Relaxed structures from a DFT study of these cases:
- MoCl5 adsorbed on a full inhibitor layer of bis(dimethylamino)dimethylsilane (bound by SiMe2(NMe2)2 + H* → SiC4H12N* + C2H7N; 1.9 per nm²) on a disordered RuO2 layer on Ru(0001), with 3.8 OH per nm² (a model of ruthenium's native oxide)
- the reaction MoCl5 → MoCl4* + Cl* at a full inhibitor layer of bis(dimethylamino)dimethylsilane (bound by SiMe2(NMe2)2 + H* → SiC4H12N* + C2H7N; 1.9 per nm²) on a disordered RuO2 layer on Ru(0001), with 3.8 OH per nm² (a model of ruthenium's native oxide)
- the reaction O-[C4H12NSi]* + MoCl5 → O-MoCl4* + [C4H12NSi]Cl at a full inhibitor layer of bis(dimethylamino)dimethylsilane (bound by SiMe2(NMe2)2 + H* → SiC4H12N* + C2H7N; 1.9 per nm²) on a disordered RuO2 layer on Ru(0001), with 3.8 OH per nm² (a model of ruthenium's native oxide)
- MoCl5 adsorbed on a full inhibitor layer of bis(dimethylamino)dimethylsilane (bound by SiMe2(NMe2)2 + H* → SiC4H12N* + C2H7N; 1.9 per nm²), less one molecule per cell, on a disordered RuO2 layer on Ru(0001), with 3.8 OH per nm² (a model of ruthenium's native oxide)
- the reaction O-[C4H12NSi]* + MoCl5 → O-MoCl4* + [C4H12NSi]Cl* at a full inhibitor layer of bis(dimethylamino)dimethylsilane (bound by SiMe2(NMe2)2 + H* → SiC4H12N* + C2H7N; 1.9 per nm²), less one molecule per cell, on a disordered RuO2 layer on Ru(0001), with 3.8 OH per nm² (a model of ruthenium's native oxide)

They can include metastable forms and reference structures, such as a clean host or a free molecule. Learned potentials proposed many of the starting structures, and made any amorphous part.

A slab (C12Cl5H39MoN3O35Ru91Si3, net moment 1 μB), relaxed in r2SCAN+rVV10 with the first 25 atoms held:
189
Lattice="13.485 0 0 -6.7425 11.6784 0 0 0 30" pbc="T T F"
Ru 1.348 0.779 6
Ru 4.045 0.779 6
Ru 6.742 0.779 6
Ru 9.439 0.779 6
Ru 12.136 0.779 6
Ru 0 3.114 6
Ru 2.697 3.114 6
Ru 5.394 3.114 6
Ru 8.091 3.114 6
Ru 10.788 3.114 6
Ru -1.349 5.45 6
Ru 1.348 5.45 6
Ru 4.045 5.45 6
Ru 6.742 5.45 6
Ru 9.439 5.45 6
Ru -2.697 7.786 6
Ru 0 7.786 6
Ru 2.697 7.786 6
Ru 5.394 7.786 6
Ru 8.091 7.786 6
Ru -4.046 10.121 6
Ru -1.349 10.121 6
Ru 1.348 10.121 6
Ru 4.045 10.121 6
Ru 6.742 10.121 6
Ru 5.385 1.557 8.028
Ru -1.351 3.901 8.048
Ru 1.335 3.897 8.022
Ru 4.029 3.905 8.04
Ru 9.43 3.886 8.015
Ru -2.684 6.223 8.036
Ru -0.028 6.24 8.034
Ru 2.729 6.242 8.048
Ru -4.042 8.546 8.038
Ru -1.35 8.571 8.043
Ru 1.359 8.571 8.038
Ru 6.745 8.558 8.021
Ru -5.378 10.922 8.032
Ru -2.704 10.894 8.039
Ru 0.011 1.542 8.084
Ru 10.797 1.542 8.054
Ru 2.666 1.563 8.071
Ru 8.095 1.551 8.065
Ru 6.743 3.887 8.054
Ru 5.408 6.213 8.079
Ru 8.076 6.235 8.062
Ru 4.077 8.592 8.071
Ru -0.002 10.892 8.059
Ru 2.708 10.871 8.083
Ru 5.392 10.922 8.061
Ru 1.347 5.533 10.013
Ru 6.68 0.758 10.109
Ru 4.032 0.888 10.112
Ru 5.415 3.078 10.096
Ru 10.71 3.063 10.054
Ru -0.041 3.202 10.086
Ru 2.585 3.177 10.127
Ru 6.769 5.363 10.149
Ru 9.436 5.424 10.06
Ru -2.693 7.747 10.09
Ru -0.017 7.8 10.093
Ru 2.779 7.808 10.105
Ru 8.164 7.782 10.126
Ru 1.249 10.038 10.148
Ru -3.995 10.073 10.101
Ru 6.82 10.257 10.05
Ru 9.454 0.835 10.157
Ru 12.182 0.845 10.203
Ru 8.109 3.051 10.152
Ru -1.318 5.428 10.2
Ru 4.096 5.463 10.165
Ru 5.435 7.713 10.152
Ru -1.302 10.125 10.157
Ru 1.319 0.833 10.273
Ru 4.247 10.078 10.278
O 2.593 10.792 11.391
O 9.464 2.359 11.615
O -0.618 4.271 11.831
O -2.747 9.893 11.796
O 1.208 6.171 11.939
O 6.525 0.682 12.046
O 3.985 1.35 11.991
O 9.488 5.082 11.991
O 2.227 3.516 12.099
O 5.679 7.44 12.063
O 8.442 7.663 12.131
O 2.991 8.06 12.084
O 12.064 1.263 12.164
Ru 6.828 8.962 12.238
O 5.102 10.039 12.212
O 1.331 1.09 12.302
Ru 4.11 3.308 12.336
O 6.814 4.849 12.3
Ru 6.551 11.448 12.344
Ru -3.909 11.532 12.341
O 4.141 5.335 12.402
Ru 6.674 2.596 12.454
Ru -0.268 7.562 12.623
Ru -3.013 8.05 12.617
Ru -2.158 5.484 12.741
Ru 1.669 9.438 12.674
Ru -0.843 10.502 12.779
O -5.399 10.295 12.9
Ru 0.926 4.678 13.139
Ru 8.221 5.884 13.262
Ru 2.645 6.482 13.268
Ru 5.755 6.045 13.507
O -1.438 8.737 13.548
Ru 9.147 2.906 13.557
O 10.963 3.739 13.591
O 5.248 2.877 13.672
O -0.524 5.921 13.724
O -3.411 6.561 13.818
O 1.272 7.883 13.823
O 0.721 10.639 13.789
O -2.477 11.233 13.87
H 7.724 0.865 14.034
Ru 11.953 2.074 14.044
O 7.57 1.832 14.125
O 10.183 1.487 14.238
O 7.141 7.097 14.324
H 4.049 9.859 14.309
O 12.762 0.219 14.356
O 0.248 3.176 14.359
O 4.211 7.035 14.422
O 8.377 4.349 14.46
O 2.21 5.076 14.504
H 5.286 11.317 14.609
H 6.463 4.299 15.047
O 5.673 4.87 14.996
H 1.818 0.526 15.301
C 3.652 9.656 15.313
H 2.563 9.759 15.276
H -5.018 10.461 15.332
Si -2.672 11.25 15.543
H 4.517 1.962 15.802
H -2.307 7.785 15.758
C -4.511 11.314 15.783
Si 4.104 7.928 15.855
H -3.811 8.691 15.947
H -0.174 8.936 15.886
H 6.005 1.065 16.027
Si 0.047 3.545 15.973
H 10.608 4.098 15.999
H -1.321 5.642 15.995
H 6.241 9.806 15.982
H 3.987 10.423 16.015
N 12.029 2.517 16.133
H 7.499 8.578 16.145
C 4.933 1.05 16.235
H 0.394 5.946 16.249
C -2.799 8.575 16.336
N -2.053 9.812 16.259
H 1.803 7.381 16.423
C -0.422 5.261 16.472
H -0.41 0.737 16.635
H 9.965 2.537 16.551
C 10.81 3.222 16.608
C 6.585 8.976 16.599
C -0.657 9.628 16.593
H -0.116 10.571 16.573
H 2.344 3.519 16.681
N 5.582 7.944 16.705
H -4.763 11.341 16.847
H 11.307 0.688 16.896
H 1.677 1.907 16.936
C 2.767 7.164 16.886
C 12.206 1.301 16.964
C 1.458 2.968 17.012
H 2.868 6.081 16.967
H 6.926 6.343 16.955
Cl 8.624 0.4 17.337
H 4.797 1.088 17.319
C 6.054 6.79 17.449
H -2.872 8.232 17.377
H 5.285 6.022 17.514
Cl 7.361 3.38 17.61
H -0.572 5.26 17.556
H -0.559 9.202 17.6
H 6.843 9.373 17.591
H 10.944 3.522 17.65
H 2.767 7.6 17.887
H 12.331 1.596 18.01
H 1.288 3.215 18.063
H 6.345 7.081 18.466
Mo 7.819 1.772 19.12
Cl 6.345 0.157 19.645
Cl 9.888 1.745 20.015
Cl 7.041 3.126 20.835

A slab (C12Cl5H39MoN3O35Ru91Si3, net moment 1 μB), relaxed in r2SCAN+rVV10 with the first 25 atoms held:
189
Lattice="13.485 0 0 -6.7425 11.6784 0 0 0 30" pbc="T T F"
Ru 1.348 0.779 6
Ru 4.045 0.779 6
Ru 6.742 0.779 6
Ru 9.439 0.779 6
Ru 12.136 0.779 6
Ru 0 3.114 6
Ru 2.697 3.114 6
Ru 5.394 3.114 6
Ru 8.091 3.114 6
Ru 10.788 3.114 6
Ru -1.349 5.45 6
Ru 1.348 5.45 6
Ru 4.045 5.45 6
Ru 6.742 5.45 6
Ru 9.439 5.45 6
Ru -2.697 7.786 6
Ru 0 7.786 6
Ru 2.697 7.786 6
Ru 5.394 7.786 6
Ru 8.091 7.786 6
Ru -4.046 10.121 6
Ru -1.349 10.121 6
Ru 1.348 10.121 6
Ru 4.045 10.121 6
Ru 6.742 10.121 6
Ru 5.385 1.557 8.029
Ru -1.35 3.902 8.048
Ru 1.335 3.897 8.022
Ru 4.03 3.904 8.04
Ru 9.43 3.886 8.015
Ru -2.684 6.223 8.036
Ru -0.028 6.24 8.034
Ru 2.73 6.242 8.048
Ru -4.042 8.547 8.038
Ru -1.35 8.571 8.043
Ru 1.359 8.571 8.038
Ru 6.744 8.558 8.021
Ru -5.379 10.922 8.032
Ru -2.705 10.894 8.04
Ru 0.011 1.542 8.084
Ru 10.797 1.542 8.054
Ru 2.667 1.564 8.071
Ru 8.094 1.55 8.065
Ru 6.743 3.887 8.054
Ru 5.409 6.213 8.079
Ru 8.076 6.235 8.062
Ru 4.077 8.592 8.071
Ru -0.002 10.892 8.059
Ru 2.708 10.871 8.084
Ru 5.391 10.921 8.061
Ru 1.346 5.533 10.013
Ru 6.681 0.758 10.109
Ru 4.033 0.888 10.113
Ru 5.417 3.078 10.098
Ru 10.71 3.064 10.055
Ru -0.041 3.201 10.087
Ru 2.585 3.176 10.128
Ru 6.769 5.364 10.149
Ru 9.436 5.425 10.06
Ru -2.693 7.747 10.089
Ru -0.017 7.8 10.093
Ru 2.78 7.807 10.105
Ru 8.164 7.781 10.126
Ru 1.249 10.038 10.148
Ru -3.997 10.073 10.101
Ru 6.82 10.259 10.05
Ru 9.454 0.836 10.157
Ru 12.182 0.845 10.203
Ru 8.107 3.051 10.151
Ru -1.317 5.429 10.2
Ru 4.097 5.464 10.165
Ru 5.434 7.713 10.152
Ru -1.302 10.126 10.159
Ru 1.318 0.835 10.273
Ru 4.248 10.077 10.278
O 2.594 10.793 11.39
O 9.463 2.36 11.614
O -0.619 4.272 11.83
O -2.747 9.894 11.794
O 1.208 6.172 11.939
O 6.535 0.682 12.046
O 3.988 1.351 11.991
O 9.489 5.085 11.99
O 2.226 3.516 12.099
O 5.68 7.44 12.063
O 8.442 7.663 12.131
O 2.991 8.06 12.084
O 12.064 1.263 12.164
Ru 6.829 8.962 12.237
O 5.102 10.039 12.212
O 1.332 1.089 12.301
Ru 4.108 3.311 12.334
O 6.816 4.85 12.301
Ru 6.552 11.449 12.344
Ru -3.907 11.533 12.34
O 4.141 5.337 12.401
Ru 6.686 2.596 12.456
Ru -0.268 7.563 12.623
Ru -3.012 8.051 12.616
Ru -2.157 5.485 12.741
Ru 1.669 9.438 12.673
Ru -0.841 10.503 12.78
O -5.398 10.296 12.898
Ru 0.925 4.678 13.138
Ru 8.222 5.885 13.263
Ru 2.644 6.481 13.268
Ru 5.756 6.045 13.508
O -1.438 8.738 13.548
Ru 9.145 2.908 13.559
O 10.961 3.739 13.59
O 5.252 2.88 13.663
O -0.523 5.921 13.724
O -3.411 6.563 13.818
O 1.272 7.884 13.823
O 0.723 10.639 13.789
O -2.477 11.232 13.87
H 7.721 0.868 14.042
Ru 11.951 2.074 14.042
O 7.567 1.835 14.133
O 10.181 1.486 14.235
O 7.14 7.097 14.326
H 4.054 9.857 14.299
O 12.762 0.221 14.356
O 0.247 3.177 14.356
O 4.21 7.033 14.422
O 8.376 4.351 14.464
O 2.21 5.075 14.504
H 5.287 11.317 14.611
H 6.462 4.298 15.047
O 5.672 4.868 14.995
H 1.801 0.489 15.29
C 3.662 9.66 15.306
H 2.574 9.775 15.276
H -5.009 10.425 15.337
Si -2.676 11.244 15.542
H 4.49 1.961 15.799
H -2.289 7.783 15.757
C -4.515 11.288 15.78
Si 4.101 7.93 15.852
H -0.162 8.948 15.877
H 5.986 1.078 16.025
Si 0.048 3.542 15.971
H 10.61 4.101 15.996
H -1.315 5.641 16.005
H -3.798 8.677 15.962
H 6.262 9.779 15.959
H 4.009 10.426 16.004
N 12.027 2.517 16.132
C 4.915 1.053 16.234
H 0.402 5.94 16.249
H 7.508 8.553 16.189
C -2.781 8.568 16.341
N -2.046 9.811 16.259
H 1.795 7.385 16.396
C -0.414 5.256 16.476
H -0.413 0.736 16.637
H 9.964 2.542 16.551
C 10.811 3.225 16.606
C 6.583 8.964 16.607
C -0.646 9.637 16.586
H -0.112 10.584 16.563
H 2.331 3.549 16.722
N 5.575 7.937 16.708
H -4.77 11.321 16.843
H 11.303 0.689 16.895
H 1.712 1.907 16.876
C 2.753 7.181 16.877
C 12.203 1.301 16.964
C 1.457 2.955 17.007
H 2.856 6.101 16.984
H 6.91 6.332 16.978
Cl 8.623 0.404 17.322
H 4.779 1.091 17.318
H -2.841 8.223 17.383
H 5.261 6.019 17.52
C 6.034 6.784 17.461
Cl 7.351 3.379 17.616
H 10.946 3.526 17.648
H -0.559 5.254 17.561
H -0.54 9.212 17.593
H 6.815 9.385 17.596
H 2.737 7.638 17.869
H 12.327 1.597 18.01
H 1.261 3.138 18.066
H 6.315 7.077 18.48
Mo 7.815 1.763 19.115
Cl 6.345 0.142 19.63
Cl 9.885 1.733 20.008
Cl 7.038 3.102 20.841

A slab (C12Cl5H39MoN3O35Ru91Si3, net moment 2.3 μB), relaxed in r2SCAN+rVV10 with the first 25 atoms held:
189
Lattice="13.485 0 0 -6.7425 11.6784 0 0 0 30" pbc="T T F"
Ru 1.348 0.779 6
Ru 4.045 0.779 6
Ru 6.742 0.779 6
Ru 9.439 0.779 6
Ru 12.136 0.779 6
Ru 0 3.114 6
Ru 2.697 3.114 6
Ru 5.394 3.114 6
Ru 8.091 3.114 6
Ru 10.788 3.114 6
Ru -1.349 5.45 6
Ru 1.348 5.45 6
Ru 4.045 5.45 6
Ru 6.742 5.45 6
Ru 9.439 5.45 6
Ru -2.697 7.786 6
Ru 0 7.786 6
Ru 2.697 7.786 6
Ru 5.394 7.786 6
Ru 8.091 7.786 6
Ru -4.046 10.121 6
Ru -1.349 10.121 6
Ru 1.348 10.121 6
Ru 4.045 10.121 6
Ru 6.742 10.121 6
Ru 10.796 1.548 8.046
Ru 5.394 1.559 8.02
Ru -1.355 3.906 8.036
Ru 1.337 3.893 8.024
Ru 9.421 3.873 8.019
Ru -2.691 6.242 8.041
Ru 2.729 6.238 8.045
Ru -0.014 6.252 8.014
Ru -4.047 8.542 8.038
Ru 6.752 8.549 8.019
Ru 1.353 8.576 8.04
Ru -5.391 10.919 8.011
Ru -2.701 10.904 8.037
Ru 5.371 10.919 8.037
Ru 0.008 1.555 8.082
Ru 2.68 1.559 8.072
Ru 8.083 1.567 8.085
Ru 4.033 3.897 8.05
Ru 6.755 3.898 8.064
Ru 5.409 6.204 8.079
Ru 8.07 6.246 8.075
Ru -1.353 8.576 8.071
Ru 4.064 8.593 8.063
Ru -0.022 10.877 8.053
Ru 2.693 10.87 8.08
Ru 9.428 5.424 10.046
Ru 1.329 5.506 10.002
Ru -4.072 10.144 10.034
Ru 6.775 10.267 10.009
Ru 6.686 0.74 10.134
Ru 9.464 0.815 10.139
Ru 5.429 3.087 10.085
Ru 10.734 3.079 10.059
Ru -0.057 3.236 10.096
Ru 2.595 3.155 10.14
Ru -1.38 5.483 10.11
Ru 5.412 7.716 10.114
Ru -2.692 7.78 10.146
Ru -0.013 7.795 10.108
Ru 2.777 7.777 10.115
Ru 1.343 0.791 10.237
Ru 12.18 0.839 10.189
Ru 4.054 0.86 10.153
Ru 8.072 3.039 10.243
Ru 4.1 5.444 10.157
Ru 6.779 5.436 10.201
Ru 8.194 7.789 10.19
Ru 1.237 10.035 10.152
Ru -1.379 10.086 10.2
Ru 4.213 10.071 10.258
O 2.605 10.72 11.393
O 9.543 2.314 11.581
O 9.471 4.994 11.938
O 6.737 0.288 12.046
O -0.477 3.778 11.983
O 1.203 5.854 11.957
O 5.469 7.572 12.04
O 4.132 1.249 12.098
O 12.047 1.168 12.146
O 2.328 3.318 12.112
O 2.997 7.784 12.109
O -2.369 10.107 12.11
O 1.339 1.043 12.244
O 8.495 7.704 12.227
Ru 6.822 8.936 12.235
O 5.09 10.058 12.164
Ru 4.219 3.285 12.306
O 6.925 5.501 12.301
Ru 6.576 11.409 12.28
Ru -3.869 11.47 12.251
Ru 6.74 2.133 12.433
O 4.22 5.286 12.425
Ru -2.026 5.169 12.613
Ru -0.252 7.268 12.589
Ru 1.766 9.172 12.613
Ru -2.868 8.148 12.749
O -5.345 10.324 12.791
Ru -0.526 10.298 12.916
Ru 0.969 4.364 13.186
Ru 2.6 6.239 13.326
O 5.66 3.203 13.449
Ru 8.511 5.895 13.362
Ru 9.109 2.704 13.523
Ru 5.598 6.286 13.503
O 10.956 3.529 13.568
O -3.113 6.406 13.633
O -0.507 5.592 13.742
O -1.198 8.532 13.653
O 1.256 7.631 13.786
O 1.095 10.324 13.9
Ru 11.941 1.878 14.027
O 7.661 1.652 14.062
O 10.199 1.268 14.194
O 12.773 0.023 14.335
O 8.383 4.228 14.313
O 0.334 2.814 14.4
O -1.48 11.345 14.36
O 2.242 4.81 14.548
Cl 6.406 8.43 14.529
H 5.328 11.051 14.489
O 3.979 6.865 14.665
H 6.718 4.639 14.895
Cl -3.742 9.202 14.89
O 5.924 5.197 15.024
O 8.392 6.63 15.305
H 7.602 0.482 15.378
H 3.803 2.079 15.38
H 5.402 2.722 15.626
Si 5.325 0.232 15.846
H -2.165 4.313 15.889
H 4.093 9.527 15.925
C 4.706 1.97 15.99
Si 0.25 2.703 16.045
H 1.132 0.39 16.059
N 11.954 2.297 16.11
H 1.203 6.762 16.135
H 1.857 8.381 16.134
H 0.482 9.877 16.229
N 7.156 0.302 16.298
H 10.029 3.166 16.263
Si 3.712 6.801 16.332
C 11.068 3.43 16.47
H 3.609 4.363 16.513
Mo -4.22 7.443 16.519
H 10.567 0.798 16.596
H -0.054 5.083 16.587
C 1.966 7.395 16.581
H 12.262 0.298 16.703
C 1.212 1.268 16.704
H 7.39 2.368 16.667
Cl -1.965 7.079 16.668
H 2.262 1.55 16.781
C 0.898 10.684 16.825
H 1.985 10.653 16.761
C 11.57 1.112 16.894
C 4.55 9.348 16.903
H 5.513 9.873 16.926
H 4.446 2.208 17.024
C 0.489 4.243 17.019
H 1.541 4.51 17.073
C 4 5.157 17.146
N 4.751 7.935 17.127
C 7.532 1.425 17.19
H -1.842 9.852 17.2
C -2.121 10.905 17.232
H -3.211 10.956 17.196
H 5.06 4.965 17.299
H 8.578 1.324 17.479
H 11.164 3.66 17.534
H 0.882 0.994 17.709
H 1.773 7.474 17.657
Cl -5.223 9.122 17.726
H 3.902 9.799 17.674
H 0.583 10.575 17.862
H 11.574 1.348 17.963
H 0.121 4.089 18.038
H 6.912 1.404 18.087
H 3.487 5.131 18.113
H -1.812 11.322 18.196
Cl 8.887 5.922 18.252
C 5.191 7.671 18.489
H 5.58 6.66 18.587
H 5.996 8.355 18.759
H 4.378 7.807 19.223

A slab (C12Cl5H39MoN3O35Ru91Si3, net moment 5.3 μB), relaxed in r2SCAN+rVV10 with the first 25 atoms held:
189
Lattice="13.485 0 0 -6.7425 11.6784 0 0 0 30" pbc="T T F"
Ru 1.348 0.779 6
Ru 4.045 0.779 6
Ru 6.742 0.779 6
Ru 9.439 0.779 6
Ru 12.136 0.779 6
Ru 0 3.114 6
Ru 2.697 3.114 6
Ru 5.394 3.114 6
Ru 8.091 3.114 6
Ru 10.788 3.114 6
Ru -1.349 5.45 6
Ru 1.348 5.45 6
Ru 4.045 5.45 6
Ru 6.742 5.45 6
Ru 9.439 5.45 6
Ru -2.697 7.786 6
Ru 0 7.786 6
Ru 2.697 7.786 6
Ru 5.394 7.786 6
Ru 8.091 7.786 6
Ru -4.046 10.121 6
Ru -1.349 10.121 6
Ru 1.348 10.121 6
Ru 4.045 10.121 6
Ru 6.742 10.121 6
Ru 5.385 1.567 8.036
Ru 10.792 1.552 8.036
Ru -1.348 3.903 8.029
Ru 1.345 3.885 8.02
Ru 4.033 3.895 8.047
Ru 9.424 3.885 8.011
Ru -0.03 6.242 8.025
Ru 2.729 6.234 8.047
Ru -1.369 8.554 8.05
Ru 1.352 8.565 8.03
Ru 6.75 8.558 8.03
Ru -5.36 10.912 8.035
Ru -2.713 10.908 8.048
Ru -0.004 10.888 8.021
Ru 0.019 1.528 8.072
Ru 2.672 1.563 8.076
Ru 8.08 1.564 8.067
Ru 6.752 3.908 8.066
Ru -2.685 6.232 8.051
Ru 5.405 6.209 8.082
Ru 8.068 6.248 8.08
Ru -4.043 8.557 8.079
Ru 4.061 8.596 8.062
Ru 2.708 10.873 8.069
Ru 5.381 10.915 8.051
Ru 10.728 3.087 10.031
Ru 1.315 5.518 9.996
Ru 6.806 10.277 10.033
Ru 6.653 0.722 10.106
Ru 9.462 0.817 10.134
Ru 5.491 3.07 10.115
Ru -0.045 3.188 10.055
Ru 9.41 5.43 10.058
Ru 5.384 7.733 10.118
Ru -0.031 7.807 10.094
Ru 2.754 7.79 10.1
Ru 1.258 10.04 10.101
Ru -1.294 10.108 10.082
Ru 12.162 0.835 10.168
Ru 4.028 0.892 10.158
Ru 8.065 3.045 10.206
Ru 2.548 3.147 10.164
Ru -1.345 5.414 10.184
Ru 4.086 5.459 10.176
Ru 6.75 5.455 10.208
Ru -2.702 7.721 10.151
Ru 8.147 7.803 10.191
Ru -3.923 10.066 10.174
Ru 1.341 0.821 10.302
Ru 4.216 10.106 10.272
O 2.546 10.741 11.413
O 9.524 2.369 11.544
O -0.681 4.076 11.807
O 1.033 6.013 11.92
O 6.49 0.207 11.984
O 9.323 5.072 11.956
O 5.387 7.673 12.048
O -2.97 9.807 12.012
O 12.021 1.247 12.112
O 4.066 1.413 12.072
O 2.157 3.445 12.09
O 2.858 7.933 12.107
Ru 4.07 3.443 12.233
O 8.321 7.685 12.235
O 5.067 10.155 12.172
O 1.34 1.125 12.298
Ru 6.789 2.041 12.317
O 6.746 5.543 12.298
Ru 6.765 9.011 12.268
Ru 6.561 11.482 12.3
O 4.046 5.425 12.383
Ru -3.87 11.583 12.433
Ru -0.49 7.395 12.606
Ru 1.531 9.292 12.575
Ru -2.233 5.276 12.681
Ru -0.972 10.209 12.801
Ru -3.2 7.97 12.91
O -5.412 10.407 12.904
O 5.706 3.286 13.075
Ru 0.801 4.504 13.135
Ru 2.418 6.376 13.28
Ru 8.941 2.661 13.414
Ru 8.328 5.882 13.397
O 10.767 3.558 13.475
Ru 5.417 6.373 13.501
O -0.657 5.701 13.74
O -1.513 8.524 13.723
O 1.064 7.751 13.759
O 0.633 10.393 13.777
O -3.288 6.278 13.948
Ru 11.751 1.943 13.964
O -2.357 11.28 14.023
O 10.005 1.257 14.107
O 7.379 1.717 14.248
O 8.205 4.176 14.248
O 12.646 0.138 14.32
O 0.133 2.941 14.306
H 7.498 0.765 14.458
O 2.097 4.906 14.476
H 5.214 11.148 14.458
O 3.783 7.002 14.594
Cl 6.278 8.439 14.57
H 3.902 10.035 14.55
H 3.148 2.199 14.84
H 6.368 4.553 14.794
O 5.591 5.133 14.923
H 4.839 2.673 15.006
Cl -4.068 8.959 14.986
H 2.307 9.611 15.146
C 4.051 2.068 15.448
O 8.06 6.473 15.402
Si 4.537 0.274 15.545
C 3.289 9.96 15.469
H -2.144 4.538 15.681
H 0.894 0.433 15.859
H 3.147 10.965 15.873
N 11.752 2.482 16.012
Si 0.067 2.761 15.953
H 1.158 6.468 15.981
H -0.544 9.721 15.986
N 6.19 0.15 16.113
H 9.925 3.554 16.1
Si 3.483 7.389 16.221
C 10.986 3.716 16.298
H 1.156 8.184 16.33
H 3.842 2.485 16.437
N 3.847 9.057 16.441
C 1.659 7.244 16.548
C 0.913 1.252 16.576
H 6.438 2.192 16.596
Mo 9.086 7.13 16.605
H 0.942 10.444 16.613
C -0.148 10.521 16.614
H 11.788 0.485 16.668
H 10.198 1.278 16.74
H 5.701 10.039 16.747
H 1.946 1.499 16.809
H -0.079 5.095 16.806
H -4.213 10.969 16.763
C 11.27 1.411 16.894
Cl -2.118 7.115 16.859
C -3.148 11.102 16.911
C 6.714 1.208 16.968
H 7.81 1.16 16.991
C 0.47 4.186 17.04
H 1.538 4.405 17.002
H -2.721 10.125 17.134
H 4.263 5.302 17.218
H 5.573 6.469 17.212
C 4.854 9.611 17.305
H 11.103 3.982 17.351
C 4.499 6.357 17.371
H 0.458 0.905 17.508
H 1.527 7.036 17.614
H -0.491 10.352 17.646
H 3.737 0.052 17.8
H 11.443 1.677 17.942
Cl 8.037 8.623 17.949
H 4.428 10.401 17.938
H 6.362 1.106 18.006
H 5.257 8.84 17.959
H 0.221 3.895 18.067
Cl 8.812 5.465 18.199
H 4.266 6.619 18.407
